Relaxed structures from a DFT study of interstitial H in amorphous In-Ga-Zn oxide (In:Ga:Zn = 2:1:2)

They can include metastable forms and reference structures, such as a clean host or a free molecule. Learned potentials proposed many of the starting structures, and made any amorphous part.

A periodic cell (Ga14HIn28O91Zn28, charge +1), relaxed in r2SCAN:
162
Lattice="12.7228 0 0 0 12.7228 0 0 0 12.7228" pbc="T T T"
Zn 5.901 5.673 0.019
Zn 8.899 0.863 0.236
O 4.904 9.032 0.177
Ga 4.636 10.94 0.238
Zn 0.934 6.766 0.288
O 5.299 0.853 0.448
In 8.111 3.721 0.376
Ga 1.866 12.563 0.363
O 12.541 2.556 0.504
O 7.745 9.129 0.529
O 3.351 3.725 0.55
In 8.538 7.008 0.564
Ga 1.643 2.791 0.698
Zn 1.327 9.672 0.716
O 2.891 11.065 0.708
O 7.962 12.011 0.879
O 12.436 8.137 1.107
Ga 11.379 12.266 1.097
O 6.221 4.158 1.227
O 9.338 5.141 1.163
O 10.528 10.561 1.292
O 2.357 1.236 1.448
Ga 8.659 10.469 1.445
O 0.428 11.957 1.395
In 4.849 2.618 1.501
O 6.527 6.824 1.489
O 2.482 6.853 1.564
O 7.886 1.99 1.693
O 10.449 0.826 2.028
Zn 3.016 5.072 1.969
In 5.96 8.811 2.04
O 5.386 10.989 1.985
In 6.475 0.169 2.091
Zn 11.683 2.432 2.185
O 1.466 3.907 2.322
O 9.642 7.601 2.377
Ga 11.488 7.839 2.634
O 1.753 9.543 2.71
Zn 3.55 10.729 2.92
Zn 1.215 0.121 2.993
Ga 2.608 7.931 3.042
In 9.868 5.383 3.108
O 5.107 1.551 3.277
In 6.225 5.785 3.343
O 8.649 10.231 3.288
O 10.514 3.415 3.428
O 4.296 4.942 3.381
O 11.773 6.206 3.4
O 4.238 8.75 3.388
In 9.024 1.805 3.453
O 0.216 1.708 3.675
Zn 10.551 10.781 3.734
O 6.821 8.005 3.811
O 7.536 0.297 3.934
O 12.196 11.808 3.922
Ga 1.312 3.189 3.966
Zn 8.707 8.254 3.985
O 11.666 9.109 3.95
O 2.741 12.1 4.011
O 8.059 5.266 4.139
Zn 0.651 10.274 4.114
Zn 3.568 1.099 4.516
O 2.086 7.069 4.629
Zn 0.258 6.13 4.867
Zn 6.262 1.594 4.954
Zn 3.466 5.539 5.038
In 7.806 11.274 5.035
O 5.846 10.609 5.094
O 10.13 1.497 5.222
O 2.542 2.61 5.193
O 0.327 4.233 5.18
In 11.986 0.639 5.262
Zn 11.24 3.339 5.322
In 5.479 8.497 5.345
O 5.277 6.325 5.421
O 7.708 2.705 5.492
O 9.527 7.572 5.597
O 9.772 10.682 5.613
Zn 8.142 4.521 5.928
O 4.897 0.738 6.037
In 11.168 8.834 6.008
O 0.731 9.979 6.055
H 10.366 5.546 6.328
In 4.324 11.337 6.305
O 12.564 7.268 6.421
In 1.853 8.277 6.443
O 10.161 4.605 6.49
O 3.799 9.127 6.571
Zn 8.792 1.62 6.68
O 2.69 5.2 6.821
O 8.042 12.502 6.843
O 12.292 2.27 6.889
In 1.398 3.448 6.98
Zn 8.251 7.4 6.985
O 11.804 12.351 7.027
In 5.527 5.348 7.234
O 6.666 8.544 7.18
O 2.833 12.285 7.316
O 7.588 5.616 7.498
In 9.929 11.435 7.614
In 0.97 11.508 7.583
O 5.165 3.42 7.763
In 4.159 1.466 7.906
O 10.672 9.503 7.888
O 5.374 11.055 8.194
O 9.875 1.983 8.261
Zn 12.633 6.678 8.275
Ga 6.889 12.124 8.283
Ga 11.691 1.145 8.427
O 0.006 4.742 8.371
O 2.394 2.444 8.534
In 10.738 3.887 8.521
Ga 2.859 6.027 8.492
O 4.565 6.662 8.493
O 1.742 7.532 8.454
In 4.879 8.758 8.567
O 6.201 0.988 8.893
Zn 7.662 9.184 8.89
O 8.941 7.658 9
O 8.211 11.009 8.996
O 0.594 0.425 9.055
Zn 6.399 3.035 9.162
O 0.388 10.35 9.152
O 8.139 3.692 9.421
O 10.682 12.443 9.371
Ga 10.442 8.71 9.497
O 3.361 9.626 9.726
In 8.233 5.755 9.769
Zn 4.023 11.386 9.755
O 3.772 0.556 9.938
O 2.445 5.065 9.945
O 10.299 5.305 9.949
O 11.951 7.647 9.881
O 11.852 2.611 9.971
Ga 2.001 1.236 10.055
Zn 8.867 2.047 10.141
O 6.34 8.539 10.082
In 1.414 8.946 10.192
In 0.652 4.083 10.34
Zn 9.233 11.781 10.612
In 12.372 11.758 10.588
O 10.16 10.015 10.797
O 5.489 2.91 10.925
O 7.998 0.517 11.015
In 5.801 0.778 11.113
Ga 11.273 6.314 11.103
In 3.786 4.044 11.177
O 1.945 2.725 11.337
O 1.406 0.007 11.382
O 5.454 11.332 11.374
O 4.4 5.97 11.73
Zn 6.484 9.448 11.678
Zn 11.366 2.035 11.806
O 0.026 5.514 11.812
O 7.654 5.666 11.777
O 0.194 10.136 11.869
O 9.465 2.545 12.005
O 10.175 7.446 12.023
O 1.934 8.159 12.02
O 11.024 0.021 12.057
Zn 3.727 7.617 12.268
In 11.165 9.235 12.479

A periodic cell (Ga14HIn28O91Zn28, charge +1), relaxed in HSE06:
162
Lattice="12.7228 0 0 0 12.7228 0 0 0 12.7228" pbc="T T T"
Zn 8.873 0.862 0.229
O 4.888 9.029 0.193
Zn 0.906 6.777 0.288
Ga 4.621 10.936 0.252
In 8.144 3.716 0.392
Ga 1.835 12.546 0.354
O 5.322 0.845 0.451
O 12.54 2.58 0.508
O 7.727 9.127 0.548
O 3.359 3.684 0.576
In 8.544 7.017 0.562
Ga 1.642 2.78 0.717
Zn 1.299 9.675 0.721
O 2.875 11.062 0.697
O 7.957 12.008 0.902
O 6.244 4.123 1.127
O 12.417 8.149 1.113
Ga 11.358 12.251 1.073
O 9.337 5.155 1.161
O 10.508 10.551 1.255
O 2.311 1.209 1.445
O 0.401 11.935 1.383
In 4.9 2.612 1.474
O 6.535 6.818 1.507
Ga 8.652 10.464 1.453
O 2.467 6.846 1.569
O 7.899 1.991 1.706
O 10.453 0.811 2.025
Zn 3.036 5.063 1.969
In 5.947 8.803 2.038
O 5.375 10.986 1.989
In 6.472 0.158 2.099
Zn 11.674 2.42 2.183
O 1.484 3.9 2.334
O 9.634 7.604 2.377
Ga 11.473 7.849 2.639
O 1.747 9.533 2.718
Zn 3.53 10.727 2.917
Zn 1.191 0.127 2.974
Ga 2.609 7.929 3.042
In 9.864 5.383 3.097
O 5.116 1.563 3.261
O 8.657 10.245 3.296
In 9.032 1.787 3.449
O 10.492 3.418 3.416
O 4.324 5.01 3.379
In 6.234 5.853 3.387
O 11.748 6.221 3.414
O 4.237 8.746 3.386
O 0.198 1.715 3.687
O 6.807 8.028 3.819
Zn 10.553 10.786 3.758
O 7.536 0.295 3.933
O 12.198 11.812 3.936
Ga 1.309 3.182 3.97
Zn 8.702 8.266 3.981
O 11.655 9.109 3.964
O 2.72 12.109 3.985
O 8.063 5.287 4.133
Zn 0.65 10.277 4.128
Zn 3.573 1.083 4.511
O 2.089 7.083 4.637
Zn 0.26 6.133 4.865
Zn 6.261 1.602 4.951
Zn 3.482 5.575 5.048
In 7.811 11.291 5.042
O 5.866 10.612 5.13
O 10.142 1.5 5.21
O 2.529 2.592 5.189
O 0.335 4.235 5.178
In 11.984 0.64 5.263
Zn 11.247 3.343 5.299
In 5.483 8.51 5.362
O 7.719 2.702 5.488
O 5.293 6.34 5.453
O 9.507 7.591 5.605
O 9.759 10.69 5.624
Zn 8.157 4.516 5.915
O 4.896 0.733 6.038
In 11.152 8.816 6.009
O 0.763 9.985 6.064
H 10.379 5.54 6.326
In 4.351 11.331 6.34
O 12.566 7.283 6.416
In 1.859 8.286 6.447
O 10.18 4.605 6.487
O 3.809 9.12 6.577
Zn 8.81 1.625 6.68
O 2.694 5.19 6.82
O 8.056 12.511 6.849
O 12.29 2.286 6.9
In 1.415 3.438 6.97
Zn 8.24 7.391 7
O 11.819 12.358 7.021
In 5.538 5.344 7.25
O 6.652 8.532 7.192
O 2.839 12.266 7.304
O 7.592 5.598 7.493
In 9.945 11.432 7.61
In 0.978 11.511 7.582
O 5.165 3.414 7.73
In 4.161 1.458 7.903
O 10.685 9.505 7.877
O 5.4 11.053 8.201
O 9.885 2.015 8.275
Zn 12.646 6.685 8.266
Ga 6.905 12.131 8.286
Ga 11.701 1.147 8.428
O 0.046 4.749 8.375
O 1.757 7.528 8.446
O 2.399 2.424 8.511
In 10.814 3.88 8.491
Ga 2.858 6.01 8.489
O 4.564 6.643 8.498
In 4.874 8.73 8.572
O 6.191 0.976 8.901
Zn 7.649 9.19 8.893
O 0.599 0.423 9.049
O 8.932 7.658 9.001
O 8.227 11.012 8.981
Zn 6.343 3.032 9.179
O 0.417 10.359 9.156
O 10.697 12.439 9.353
O 8.064 3.699 9.479
Ga 10.435 8.71 9.481
O 3.367 9.617 9.707
In 8.256 5.739 9.761
Zn 4.05 11.373 9.752
O 3.763 0.542 9.925
O 2.462 5.047 9.943
O 10.311 5.287 9.908
O 11.932 7.64 9.859
Ga 2.005 1.237 10.049
O 11.879 2.619 9.971
Zn 8.858 2.076 10.149
O 6.325 8.563 10.081
In 1.434 8.954 10.184
In 0.668 4.089 10.348
Zn 9.246 11.792 10.595
In 12.383 11.758 10.576
O 10.146 9.999 10.785
O 5.421 2.876 10.918
O 7.993 0.522 11.015
In 5.792 0.771 11.114
Ga 11.262 6.31 11.074
In 3.77 4.043 11.213
O 1.946 2.728 11.335
O 1.389 0.019 11.377
O 5.436 11.336 11.394
Zn 6.457 9.444 11.69
Zn 11.374 2.038 11.808
O 0.017 5.522 11.787
O 7.68 5.725 11.76
O 4.371 5.951 11.793
O 0.178 10.136 11.855
O 11.025 0.019 12.037
O 9.469 2.547 12.014
O 10.192 7.436 12.029
O 1.914 8.159 12.009
Zn 3.695 7.602 12.318
In 11.16 9.232 12.457
Zn 5.939 5.686 12.715

A periodic cell (Ga14HIn28O91Zn28, charge -1), relaxed in r2SCAN:
162
Lattice="12.7228 0 0 0 12.7228 0 0 0 12.7228" pbc="T T T"
O 4.947 9.068 0.137
Ga 4.617 10.927 0.249
Zn 8.872 0.902 0.277
Zn 0.771 6.641 0.281
In 8.129 3.766 0.401
O 7.888 9.158 0.394
Ga 1.84 12.53 0.376
O 5.297 1.082 0.501
O 12.53 2.592 0.521
In 8.566 7.042 0.544
O 3.316 3.813 0.571
Ga 1.643 2.808 0.731
Zn 1.288 9.584 0.739
O 2.864 11.032 0.724
O 7.909 12.056 0.903
O 12.338 8.13 1.082
Ga 11.342 12.284 1.08
O 9.365 5.176 1.19
O 6.239 4.251 1.296
O 10.482 10.597 1.282
O 2.313 1.218 1.441
O 6.607 6.869 1.44
Ga 8.595 10.493 1.439
O 0.382 11.94 1.385
H 1.421 6.122 1.632
O 7.88 2.055 1.718
In 4.779 2.8 1.693
Zn 2.924 5.276 1.922
O 3.728 7.169 1.857
O 10.413 0.854 1.996
O 5.34 11.037 1.989
In 6.41 0.24 2.083
In 5.629 8.66 2.093
Zn 11.642 2.466 2.19
O 1.548 3.839 2.388
O 9.619 7.632 2.38
Ga 11.462 7.85 2.65
O 1.691 9.453 2.688
Zn 1.128 0.161 2.969
Zn 3.547 10.875 2.958
In 9.818 5.417 3.167
In 6.173 5.701 3.234
Ga 2.753 8.026 3.163
O 5.062 1.562 3.344
O 4.264 4.711 3.323
O 8.628 10.268 3.282
O 10.482 3.433 3.438
In 8.979 1.846 3.494
O 11.722 6.232 3.45
O 0.157 1.731 3.69
O 4.174 9.103 3.712
Zn 10.548 10.798 3.707
O 6.69 7.975 3.776
O 7.489 0.319 3.922
Zn 8.572 8.306 3.897
O 12.192 11.821 3.927
Ga 1.305 3.16 4.014
O 11.662 9.132 3.953
O 2.627 12.159 4.005
O 7.991 5.27 4.138
Zn 0.663 10.292 4.108
Zn 3.539 1.069 4.583
O 2.122 7.038 4.626
Zn 0.227 6.128 4.893
Zn 6.24 1.596 5.006
Zn 3.445 5.435 4.977
In 7.842 11.337 5.044
O 10.093 1.423 5.214
O 0.335 4.238 5.199
In 11.969 0.65 5.287
O 2.501 2.56 5.267
Zn 11.194 3.411 5.341
O 5.942 10.603 5.258
O 5.206 6.294 5.354
In 5.501 8.492 5.421
O 7.704 2.707 5.462
O 9.382 7.71 5.527
O 9.796 10.738 5.6
Zn 8.273 4.53 5.938
In 11.087 8.807 5.972
O 0.857 10.018 6.03
O 4.891 0.698 6.068
O 12.583 7.332 6.402
In 4.378 11.288 6.415
O 10.119 4.479 6.497
In 1.878 8.276 6.455
Zn 8.807 1.675 6.695
O 3.827 9.098 6.695
O 2.705 5.168 6.813
O 12.291 2.242 6.913
O 8.046 12.532 6.88
In 1.381 3.437 7.005
Zn 8.263 7.341 6.986
O 11.833 12.33 7.038
In 5.505 5.314 7.162
O 6.639 8.462 7.242
O 2.863 12.264 7.362
O 7.544 5.6 7.516
In 0.988 11.49 7.595
In 9.939 11.457 7.608
O 5.153 3.373 7.674
In 4.134 1.437 7.933
O 10.694 9.518 7.86
Zn 12.63 6.663 8.228
O 9.86 1.926 8.308
O 0.036 4.734 8.347
O 5.405 11.033 8.294
Ga 6.906 12.134 8.328
In 10.728 3.886 8.378
Ga 11.698 1.142 8.465
Ga 2.859 5.988 8.489
O 4.578 6.59 8.5
O 1.759 7.507 8.466
O 2.381 2.437 8.568
In 4.865 8.684 8.66
O 6.174 0.982 8.921
Zn 7.655 9.184 8.868
O 8.945 7.663 8.978
O 8.233 11.006 9.009
O 0.607 0.4 9.069
Zn 6.357 3.028 9.11
O 0.459 10.304 9.168
O 8.078 3.661 9.425
O 10.714 12.409 9.374
Ga 10.446 8.717 9.465
In 8.205 5.722 9.722
O 11.942 7.632 9.823
O 3.38 9.593 9.841
Zn 4.05 11.366 9.828
O 10.259 5.267 9.854
O 3.759 0.544 9.973
O 11.841 2.594 9.952
O 2.431 5.055 9.958
Ga 1.995 1.22 10.09
O 6.371 8.551 10.114
Zn 8.873 2.067 10.152
In 0.642 4.047 10.308
In 1.434 8.883 10.264
In 12.384 11.701 10.583
Zn 9.254 11.815 10.62
O 10.214 10.04 10.759
O 5.45 2.946 10.87
O 7.995 0.532 11.033
Ga 11.209 6.294 10.996
In 5.78 0.846 11.169
In 3.771 4.071 11.215
O 1.933 2.713 11.361
O 5.448 11.413 11.426
O 1.396 12.693 11.393
O 12.649 5.465 11.707
O 4.424 6 11.705
Zn 6.555 9.459 11.707
Zn 11.37 2.047 11.806
O 7.69 5.634 11.763
O 10.157 7.444 11.94
O 0.201 10.066 11.867
O 11.037 0.022 12.028
O 9.467 2.561 12.025
O 1.897 8.03 12.132
Zn 3.71 7.554 12.503
In 11.105 9.242 12.479
Zn 5.937 5.724 12.705

A periodic cell (Ga14HIn28O91Zn28, charge -1), relaxed in HSE06:
162
Lattice="12.7228 0 0 0 12.7228 0 0 0 12.7228" pbc="T T T"
O 4.944 9.072 0.157
Zn 8.851 0.903 0.284
Zn 0.751 6.651 0.266
Ga 4.602 10.926 0.265
In 8.154 3.769 0.417
O 7.913 9.156 0.375
Ga 1.813 12.518 0.362
O 5.334 1.08 0.504
O 12.535 2.611 0.525
In 8.57 7.052 0.537
O 3.334 3.774 0.587
Ga 1.648 2.8 0.749
Zn 1.272 9.585 0.738
O 2.844 11.027 0.699
O 7.902 12.049 0.927
O 12.328 8.145 1.087
Ga 11.326 12.273 1.059
O 9.364 5.193 1.185
O 6.266 4.249 1.277
O 10.472 10.589 1.252
O 2.287 1.197 1.427
O 6.609 6.874 1.441
Ga 8.595 10.484 1.44
O 0.362 11.937 1.376
H 1.435 6.11 1.606
O 7.89 2.064 1.73
In 4.835 2.792 1.663
Zn 2.956 5.262 1.925
O 3.707 7.195 1.866
O 10.409 0.844 1.981
O 5.313 11.048 1.997
In 6.407 0.224 2.095
In 5.575 8.626 2.105
Zn 11.634 2.449 2.188
O 1.57 3.834 2.397
O 9.613 7.632 2.378
Ga 11.45 7.864 2.652
O 1.681 9.46 2.699
Zn 1.115 0.168 2.953
Zn 3.53 10.876 2.97
In 9.823 5.417 3.15
In 6.196 5.711 3.234
Ga 2.738 8.039 3.179
O 5.074 1.579 3.33
O 4.301 4.763 3.333
O 8.626 10.269 3.283
O 10.465 3.437 3.424
In 8.978 1.842 3.496
O 11.703 6.252 3.463
O 0.147 1.735 3.697
O 4.164 9.106 3.727
Zn 10.541 10.797 3.732
O 6.656 7.969 3.776
O 7.492 0.313 3.92
Zn 8.544 8.302 3.881
O 12.182 11.826 3.934
Ga 1.299 3.159 4.016
O 11.647 9.129 3.975
O 2.616 12.182 3.987
O 8.004 5.279 4.124
Zn 0.651 10.298 4.129
Zn 3.547 1.071 4.581
O 2.123 7.053 4.643
Zn 0.229 6.135 4.894
Zn 6.243 1.599 5.003
Zn 3.469 5.469 4.994
In 7.836 11.343 5.048
O 10.108 1.429 5.197
O 0.337 4.241 5.196
In 11.971 0.651 5.287
O 2.49 2.556 5.262
Zn 11.197 3.415 5.322
O 5.953 10.595 5.285
O 7.72 2.702 5.448
O 5.223 6.301 5.403
In 5.497 8.49 5.435
O 9.333 7.712 5.529
O 9.771 10.732 5.61
Zn 8.284 4.528 5.928
In 11.038 8.766 5.967
O 0.932 10.044 6.034
O 4.893 0.696 6.07
O 12.579 7.355 6.396
In 4.399 11.28 6.444
O 10.128 4.465 6.499
In 1.883 8.289 6.466
Zn 8.83 1.674 6.689
O 3.838 9.091 6.708
O 2.7 5.16 6.817
O 12.3 2.242 6.913
O 8.06 12.538 6.879
In 1.393 3.427 6.996
Zn 8.234 7.337 7.006
O 11.847 12.329 7.026
In 5.511 5.31 7.191
O 6.62 8.458 7.256
O 2.879 12.253 7.361
O 7.545 5.582 7.522
In 9.956 11.447 7.601
In 1.002 11.501 7.594
O 5.152 3.371 7.673
O 10.692 9.506 7.843
In 4.139 1.428 7.934
Zn 12.638 6.666 8.217
O 9.875 1.945 8.315
O 0.056 4.733 8.346
O 5.43 11.041 8.297
Ga 6.925 12.144 8.326
In 10.775 3.88 8.359
Ga 11.707 1.144 8.462
O 2.387 2.419 8.545
Ga 2.852 5.976 8.488
O 4.57 6.575 8.518
O 1.765 7.504 8.46
In 4.856 8.661 8.664
O 6.174 0.974 8.933
Zn 7.636 9.193 8.878
O 8.929 7.662 8.988
O 8.248 11.009 8.992
O 0.611 0.401 9.061
Zn 6.322 3.023 9.137
O 0.479 10.316 9.164
O 10.728 12.402 9.354
O 8.035 3.661 9.466
Ga 10.436 8.713 9.451
In 8.226 5.702 9.717
O 10.268 5.255 9.825
O 11.922 7.625 9.8
O 3.383 9.59 9.824
Zn 4.081 11.36 9.827
O 3.757 0.54 9.966
O 11.859 2.599 9.952
O 2.439 5.037 9.954
Ga 2.001 1.223 10.081
O 6.346 8.582 10.118
Zn 8.873 2.083 10.162
In 0.648 4.049 10.309
In 1.447 8.902 10.256
In 12.393 11.705 10.57
Zn 9.268 11.821 10.604
O 10.205 10.024 10.746
O 5.408 2.925 10.884
O 7.997 0.533 11.04
Ga 11.203 6.292 10.971
In 5.779 0.84 11.172
In 3.754 4.065 11.234
O 1.933 2.718 11.354
O 5.432 11.422 11.448
O 1.383 12.704 11.382
O 12.643 5.47 11.682
Zn 6.546 9.46 11.725
Zn 11.376 2.05 11.812
O 7.709 5.659 11.752
O 4.4 5.977 11.756
O 10.177 7.433 11.949
O 0.186 10.068 11.851
O 11.043 0.019 12.01
O 9.467 2.566 12.037
O 1.886 8.039 12.112
Zn 3.693 7.557 12.508
In 11.102 9.241 12.46
Zn 5.963 5.725 12.687

A periodic cell (Ga14HIn28O91Zn28, charge +1), relaxed in r2SCAN:
162
Lattice="12.7228 0 0 0 12.7228 0 0 0 12.7228" pbc="T T T"
Zn 5.891 5.658 0.055
Zn 8.904 0.851 0.236
O 4.896 9.03 0.19
Ga 4.646 10.958 0.249
In 8.098 3.695 0.348
Zn 0.941 6.741 0.282
O 5.275 0.783 0.447
Ga 1.866 12.556 0.373
O 12.536 2.53 0.506
O 7.74 9.108 0.541
O 3.347 3.716 0.552
In 8.535 6.992 0.556
Ga 1.634 2.791 0.698
Zn 1.347 9.652 0.705
O 2.897 11.06 0.714
O 7.956 11.992 0.864
O 9.328 5.118 1.142
O 12.444 8.107 1.12
Ga 11.384 12.246 1.083
O 6.214 4.109 1.198
O 10.533 10.541 1.281
O 2.359 1.236 1.448
Ga 8.666 10.46 1.43
O 0.43 11.944 1.409
In 4.836 2.573 1.469
O 6.536 6.798 1.531
O 2.486 6.835 1.566
O 7.886 1.965 1.69
O 10.44 0.78 2.032
Zn 3.042 5.057 1.979
In 5.952 8.791 2.044
O 5.392 10.97 1.998
In 6.481 0.153 2.095
Zn 11.679 2.381 2.184
O 1.468 3.914 2.317
O 9.655 7.59 2.366
Ga 11.498 7.833 2.651
O 1.764 9.525 2.705
Zn 3.557 10.714 2.92
Zn 1.216 0.123 3.001
Ga 2.611 7.909 3.047
In 9.877 5.322 3.072
O 5.099 1.537 3.265
O 8.668 10.251 3.284
O 10.516 3.372 3.417
O 4.318 4.969 3.396
In 6.255 5.799 3.412
O 4.243 8.724 3.4
In 9.02 1.777 3.458
O 11.718 6.224 3.484
O 0.222 1.702 3.665
Zn 10.557 10.825 3.735
O 6.844 8.036 3.837
O 7.521 0.283 3.938
Zn 8.718 8.296 3.905
O 11.654 9.128 3.949
Ga 1.306 3.189 3.96
O 12.206 11.82 3.962
O 2.738 12.077 4.015
Zn 0.672 10.3 4.083
O 8.121 5.367 4.204
Zn 3.565 1.09 4.509
O 2.077 7.062 4.638
Zn 6.253 1.606 4.947
Zn 0.234 6.111 4.926
Zn 3.474 5.545 5.047
In 7.802 11.275 5.046
O 5.841 10.614 5.091
O 10.106 1.441 5.217
O 2.538 2.597 5.182
O 0.333 4.219 5.18
In 11.995 0.683 5.289
Zn 11.182 3.413 5.352
O 5.295 6.337 5.439
In 5.482 8.507 5.357
O 7.696 2.721 5.466
H 9.924 6.743 5.596
O 9.768 10.647 5.622
O 9.547 7.64 5.662
O 4.894 0.74 6.035
Zn 8.294 4.5 5.975
In 11.326 9.008 6.049
O 0.717 9.979 6.052
In 4.32 11.345 6.301
O 12.559 7.317 6.424
In 1.869 8.272 6.445
O 10.171 4.599 6.482
O 3.798 9.136 6.571
Zn 8.791 1.65 6.675
O 2.697 5.192 6.815
O 8.036 12.501 6.845
O 12.302 2.245 6.899
In 1.4 3.438 6.973
O 11.794 12.331 7.028
Zn 8.21 7.396 7.11
In 5.546 5.323 7.235
O 6.689 8.591 7.182
O 2.821 12.291 7.299
O 7.591 5.61 7.541
In 0.963 11.528 7.598
In 9.906 11.467 7.624
O 5.139 3.414 7.784
In 4.145 1.457 7.909
O 10.614 9.51 7.898
O 5.364 11.052 8.194
O 9.857 1.968 8.275
Zn 12.618 6.663 8.254
Ga 6.876 12.126 8.282
In 10.735 3.926 8.384
O 0.045 4.739 8.351
O 1.742 7.52 8.447
Ga 11.681 1.164 8.457
O 2.383 2.434 8.541
Ga 2.864 6.016 8.486
O 4.568 6.664 8.465
In 4.877 8.757 8.568
O 6.181 0.981 8.895
O 8.928 7.664 9.043
Zn 7.661 9.212 8.952
O 8.201 11.031 9.016
O 0.587 0.415 9.069
O 0.375 10.329 9.139
Zn 6.364 3.022 9.19
O 10.684 12.437 9.384
O 8.086 3.672 9.475
Ga 10.444 8.709 9.511
O 3.35 9.617 9.718
In 8.243 5.72 9.785
Zn 4.015 11.373 9.765
O 3.76 0.539 9.94
O 11.839 2.614 9.942
O 2.45 5.065 9.947
O 10.309 5.269 9.927
O 11.948 7.635 9.87
Ga 1.995 1.228 10.068
Zn 8.897 2.046 10.129
O 6.322 8.532 10.092
In 1.407 8.925 10.183
In 0.647 4.072 10.312
In 12.371 11.74 10.59
Zn 9.239 11.789 10.631
O 10.158 10.007 10.813
O 7.996 0.522 11.02
O 5.46 2.88 10.955
In 5.806 0.756 11.112
Ga 11.269 6.285 11.083
In 3.777 4.043 11.183
O 1.932 2.722 11.338
O 5.454 11.31 11.37
O 1.402 12.716 11.392
O 4.407 5.965 11.741
Zn 6.468 9.436 11.692
Zn 11.375 2.039 11.784
O 0.028 5.5 11.798
O 7.64 5.668 11.788
O 0.197 10.116 11.869
O 9.476 2.531 12.008
O 10.184 7.42 12.021
O 1.933 8.144 12.017
O 11.027 0.013 12.051
Zn 3.728 7.611 12.27
In 11.175 9.204 12.484

A periodic cell (Ga14HIn28O91Zn28, charge +1), relaxed in HSE06:
162
Lattice="12.7228 0 0 0 12.7228 0 0 0 12.7228" pbc="T T T"
Zn 5.928 5.671 0.027
Zn 8.884 0.853 0.241
O 4.883 9.025 0.204
Zn 0.914 6.754 0.281
Ga 4.631 10.95 0.262
O 5.3 0.789 0.45
In 8.131 3.693 0.368
Ga 1.838 12.539 0.362
O 12.534 2.556 0.512
O 3.352 3.678 0.575
In 8.542 7.004 0.558
O 7.724 9.109 0.56
Ga 1.632 2.78 0.717
Zn 1.321 9.656 0.709
O 2.882 11.057 0.705
O 7.948 11.993 0.886
O 6.235 4.079 1.104
O 12.428 8.122 1.125
Ga 11.365 12.234 1.061
O 9.321 5.134 1.151
O 10.513 10.535 1.246
O 2.316 1.209 1.443
Ga 8.658 10.459 1.438
O 0.405 11.925 1.395
In 4.881 2.573 1.45
O 6.542 6.795 1.546
O 2.477 6.833 1.568
O 7.896 1.971 1.708
O 10.439 0.77 2.022
Zn 3.058 5.05 1.981
In 5.942 8.786 2.043
O 5.381 10.97 2
In 6.476 0.147 2.102
Zn 11.667 2.373 2.185
O 1.486 3.906 2.33
O 9.646 7.598 2.367
Ga 11.482 7.843 2.653
O 1.76 9.516 2.714
Zn 3.537 10.716 2.914
Zn 1.193 0.131 2.98
Ga 2.614 7.908 3.047
In 9.87 5.325 3.072
O 5.106 1.549 3.252
O 8.674 10.266 3.291
O 10.493 3.378 3.409
O 4.346 5.027 3.393
In 6.263 5.86 3.448
O 4.245 8.722 3.398
In 9.021 1.769 3.462
O 11.695 6.237 3.49
O 0.205 1.709 3.675
O 6.833 8.055 3.843
Zn 10.56 10.831 3.76
O 7.52 0.28 3.935
Zn 8.712 8.314 3.903
Ga 1.301 3.181 3.965
O 11.644 9.129 3.958
O 12.211 11.825 3.974
O 2.715 12.086 3.99
Zn 0.673 10.303 4.096
O 8.124 5.386 4.204
Zn 3.567 1.074 4.508
O 2.082 7.075 4.643
Zn 6.251 1.611 4.946
Zn 0.232 6.113 4.92
Zn 3.488 5.573 5.054
O 5.863 10.614 5.131
In 7.81 11.293 5.053
O 10.121 1.438 5.203
O 2.527 2.582 5.178
O 0.339 4.22 5.179
In 12 0.683 5.294
Zn 11.188 3.414 5.337
In 5.485 8.519 5.37
O 7.715 2.712 5.451
O 5.308 6.351 5.467
H 9.909 6.762 5.581
O 9.759 10.653 5.632
O 9.538 7.654 5.664
O 4.892 0.734 6.039
Zn 8.304 4.493 5.968
In 11.333 9.001 6.051
O 0.72 9.968 6.062
In 4.349 11.337 6.338
O 12.565 7.322 6.42
In 1.873 8.275 6.449
O 10.178 4.579 6.487
O 3.804 9.126 6.576
Zn 8.815 1.651 6.671
O 2.7 5.181 6.815
O 12.31 2.245 6.9
O 8.053 12.508 6.85
In 1.413 3.428 6.964
O 11.809 12.332 7.022
Zn 8.205 7.384 7.117
In 5.554 5.323 7.249
O 6.673 8.57 7.193
O 2.821 12.264 7.28
O 7.591 5.596 7.541
In 0.967 11.529 7.597
In 9.923 11.462 7.621
O 5.157 3.406 7.744
In 4.154 1.455 7.907
O 10.631 9.513 7.889
Zn 12.629 6.663 8.248
O 5.392 11.049 8.201
O 9.868 1.991 8.287
Ga 6.895 12.133 8.286
In 10.781 3.922 8.369
O 0.067 4.737 8.355
O 1.753 7.514 8.44
Ga 11.69 1.168 8.46
O 2.393 2.417 8.515
Ga 2.86 5.998 8.485
O 4.564 6.644 8.474
In 4.873 8.727 8.572
O 6.179 0.971 8.904
Zn 7.649 9.218 8.944
O 8.922 7.665 9.039
O 8.219 11.033 9.002
O 0.592 0.415 9.064
O 0.405 10.337 9.144
Zn 6.324 3.022 9.202
O 10.701 12.431 9.368
O 8.031 3.681 9.531
Ga 10.438 8.708 9.495
O 3.357 9.608 9.698
In 8.262 5.712 9.78
Zn 4.044 11.361 9.762
O 3.755 0.527 9.92
O 11.859 2.62 9.944
O 2.461 5.044 9.943
O 10.314 5.261 9.899
O 11.93 7.63 9.85
Ga 2.003 1.23 10.058
Zn 8.886 2.067 10.138
O 6.311 8.557 10.088
In 1.428 8.932 10.175
In 0.655 4.076 10.317
In 12.385 11.743 10.579
Zn 9.254 11.798 10.615
O 10.144 9.99 10.802
O 5.394 2.85 10.936
O 7.993 0.524 11.024
In 5.8 0.753 11.114
Ga 11.261 6.286 11.061
In 3.759 4.041 11.215
O 1.93 2.723 11.334
O 1.395 -0.001 11.383
O 5.436 11.317 11.39
Zn 6.443 9.43 11.702
Zn 11.381 2.041 11.789
O 0.021 5.507 11.776
O 7.665 5.728 11.773
O 4.378 5.945 11.798
O 0.182 10.118 11.856
O 11.033 0.01 12.032
O 9.478 2.534 12.019
O 10.201 7.413 12.032
O 1.914 8.147 12.006
Zn 3.695 7.592 12.325
In 11.17 9.205 12.463
